Relaxed surfaces of Y3Ag2NaF12 (P3)

Miller indices refer to the conventional cell with roughly a = 6.1 Å, c = 7.0 Å. A slab's termination, or an adsorbate's site, needn't be the most stable one. Unless it was free, the lattice is the bulk crystal's, which may come from another functional.

A (11-20) slab (8 Ag, 48 F, 4 Na and 12 Y atoms), relaxed in r2SCAN with the first 26 atoms held:
72
Lattice="7.0712 0 0 0 10.5132 0 0 0 27.5468" pbc="T T F"
F 3.61 8.321 11.741
F 0.08 8.376 11.667
Na 0.379 0 12.374
Ag 3.879 0 12.374
Y 0.07 3.504 12.374
Ag 3.599 3.504 12.374
Y 1.847 7.009 12.374
Y 5.386 7.009 12.374
F 1.642 1.96 13.095
F 5.571 1.976 13.105
F 5.571 4.902 13.332
F 1.642 4.901 13.35
F 1.642 8.908 13.711
F 5.571 8.891 13.72
F 3.61 6.901 13.827
F 0.08 6.938 13.912
F 0.08 0.456 14.578
F 3.61 0.548 14.589
F 0.08 3.12 14.701
F 3.61 3.065 14.776
Y 1.847 1.752 15.409
Y 5.386 1.752 15.409
Na 0.379 5.257 15.409
Ag 3.879 5.257 15.409
Y 0.07 8.761 15.409
Ag 3.599 8.761 15.409
F 0.42 7.223 8.005
F 5.26 8.951 8.057
F 0.038 0.486 8.444
F 3.555 0.752 8.389
F 0.059 2.998 8.525
F 3.625 3.232 8.66
Na 0.387 5.332 9.249
Ag 3.434 8.621 9.2
Ag 3.922 5.376 9.336
Y 6.958 8.767 9.313
Y 5.355 1.74 9.364
Y 1.819 1.775 9.351
F 5.52 7.1 10.093
F 1.789 7.23 10.14
F 1.646 10.12 10.149
F 5.522 10.27 10.429
F 1.612 3.685 10.622
F 5.578 3.612 10.665
F 3.557 1.683 10.779
F 0.115 1.674 10.887
F 0.09 5.712 11.529
F 3.619 5.78 11.574
F 5.707 7.209 16.196
F 1.457 7.391 16.422
F 1.626 10.114 16.379
F 5.612 10.073 16.408
F 1.663 3.603 16.684
F 5.555 3.631 16.727
F 0.091 1.636 16.887
F 3.643 1.597 16.883
F 3.336 5.545 17.608
F 0.075 5.604 17.608
F 3.742 8.099 17.73
Y 5.196 6.522 18.34
Y 0.151 3.438 18.403
Ag 3.519 10.413 18.388
Y 1.858 6.971 18.649
Na 0.305 0.134 18.8
Ag 3.701 3.081 18.925
F 6.802 7.805 18.988
F 1.654 2.003 19.118
F 5.873 1.872 19.164
F 1.889 9.094 19.276
F 5.517 4.602 19.367
F 1.426 4.941 19.557
F 3.672 6.791 19.898

A (10-12) slab (8 Ag, 48 F, 4 Na and 12 Y atoms), relaxed in r2SCAN with the first 26 atoms held:
72
Lattice="6.0698 0 0 0 12.67 0 0 0 27.01" pbc="T T F"
F 5.362 5.764 11.387
F 2.402 12.142 11.352
Y 3.035 5.439 11.593
Ag 0 11.771 11.588
F 3.756 7.598 12.036
Y 3.035 1.552 12.093
Y 0 7.885 12.09
F 0.732 1.47 12.372
F 2.204 3.613 12.834
Na 0 4.158 12.827
Ag 3.035 10.473 12.798
F 5.25 9.869 12.881
F 1.337 6.195 12.98
F 4.381 0.093 13.297
F 4.573 2.596 13.517
F 1.453 8.959 13.493
F 4.011 5.158 13.677
F 0.958 11.712 14.004
F 2.327 1.402 14.32
F 5.437 7.78 14.285
Y 0 1.078 14.527
Ag 3.035 7.409 14.522
F 0.721 3.236 14.97
Y 3.035 3.524 15.024
Y 0 9.861 15.027
F 3.766 9.778 15.305
F 3.384 0.883 7.689
F 4.662 10.948 7.748
F 0.403 7.687 7.919
F 5.65 4.159 8.125
F 2.236 9.937 8.474
Ag 3.675 2.96 8.566
Y 0.064 9.817 8.798
F 0.844 11.905 9.092
Y 3.09 12.052 9.118
Y 5.991 5.939 9.216
F 3.784 5.777 9.429
Ag 0.042 2.236 9.813
F 2.211 1.629 9.977
F 5.183 8.024 9.954
Na 3.03 8.62 10.114
F 4.396 10.49 10.194
F 1.36 4.512 10.26
F 4.503 0.665 10.452
F 1.518 7.004 10.52
F 0.998 9.52 10.832
F 4.031 3.436 11.056
Ag 6.005 5.978 15.643
F 2.222 5.538 15.682
F 5.231 11.91 15.817
F 4.388 1.88 15.899
Na 3.079 0.01 16.09
F 1.408 8.378 16.241
F 1.606 10.938 16.424
F 4.436 4.544 16.515
F 0.971 0.837 16.551
F 4.164 7.301 17.021
F 2.233 3.462 17.164
F 5.385 9.609 17.224
Y 3.05 9.436 17.438
Ag 5.999 3.019 17.694
Y 2.885 5.6 17.859
Y 0.112 11.924 17.985
F 0.738 5.711 18.069
F 3.931 11.318 18.177
Na 0.289 7.911 18.32
F 5.097 1.052 18.578
F 2.523 7.669 18.792
F 1.32 10.088 18.768
Ag 2.956 2.005 19.015
F 1.595 0.229 19.139
F 3.617 4.304 19.334

A (01-12) slab (8 Ag, 48 F, 4 Na and 12 Y atoms), relaxed in r2SCAN with the first 28 atoms held:
72
Lattice="6.0698 0 0 0 12.67 0 0 0 26.8546" pbc="T T F"
F 2.327 2.633 11.403
F 5.437 8.92 11.377
Y 0 2.947 11.626
Ag 3.035 9.278 11.631
Y 3.035 0.514 12.104
F 0.732 0.803 12.076
Y 0 6.847 12.107
Na 3.035 4.573 12.347
F 3.756 6.905 12.393
Ag 0 10.888 12.377
F 5.239 4.784 12.85
F 2.215 11.193 12.906
F 4.381 2.179 13.001
F 1.337 8.308 13.337
F 1.538 5.801 13.534
F 4.488 12.103 13.517
F 0.958 3.23 13.708
F 4.011 9.345 14.034
F 2.402 0.611 14.31
F 5.362 6.995 14.337
Ag 0 0.97 14.565
Y 3.035 7.309 14.56
Y 0 4.875 15.038
F 3.766 5.165 15.009
Y 3.035 11.208 15.041
Ag 3.035 2.58 15.311
Na 0 8.935 15.281
F 0.721 11.267 15.327
F 1.619 10.118 7.801
F 3.43 0.572 7.934
F 4.718 2.972 7.94
F 0.745 7.334 7.99
F 2.326 4.475 8.429
Na 5.7 0.851 8.506
F 5.275 11.183 8.539
Ag 5.976 4.983 8.571
Y 3.099 11.244 8.908
F 3.936 9.098 9.018
Ag 2.987 6.588 9.079
Y 3.038 2.592 9.188
Y 0.113 8.979 9.158
F 0.763 2.55 9.482
F 2.181 0.36 10.001
F 5.169 6.806 10.029
F 1.422 10.45 10.273
F 4.555 1.402 10.53
F 4.375 3.953 10.498
F 1.474 7.725 10.613
F 3.992 11.483 10.956
F 0.973 4.965 11.152
F 5.248 2.89 15.785
F 2.177 9.169 15.831
F 1.398 6.482 16.009
F 4.41 12.657 16.32
F 4.59 10.134 16.44
F 1.42 3.74 16.535
F 3.922 7.55 16.73
F 1.122 0.978 17.166
F 5.457 4.988 17.335
Ag 3.14 5.136 17.438
F 2.33 11.382 17.362
Y 6.034 11.573 17.468
Y 5.943 2.707 17.892
Y 3.013 9.198 17.917
Na 3.181 0.684 18.141
F 3.812 2.804 18.156
F 0.821 9.611 18.157
Ag 0.921 6.07 18.726
F 5.383 0.615 18.79
F 4.415 10.602 18.874
F 2.501 7.562 19.18
F 0.761 3.823 19.421
